Relaxed point defects in Pt5Hg3 (P4/mmm)

Each is one defect in a periodic cell, named by the atoms that it adds and removes. Nearby atoms may have rearranged, and its site needn't be the most stable one. Unless it was free, the lattice is the bulk crystal's, which may come from another functional.

One interstitial B atom (BHg6Pt10), relaxed in r2SCAN with the lattice free:
17
Lattice="5.9036 0 4.0318 0 5.9035 4.0318 -5.9035 0 4.0318" pbc="T T T"
Pt -0.064 0 0.046
Pt 1.4 1.464 1.968
Pt -0.064 0 3.89
Hg -3.016 0 3.984
Hg 2.888 0 3.984
Hg -0.064 2.952 3.984
B -0.064 0 6
Pt -1.566 1.503 6
Pt 1.438 1.503 6
Pt 4.376 1.464 6
Pt -1.528 4.44 6
Pt 1.4 4.44 6
Pt 4.337 4.402 6
Hg -3.016 2.952 8.016
Hg -0.064 2.952 8.016
Hg 2.888 2.952 8.016
Pt 1.438 4.402 10.031
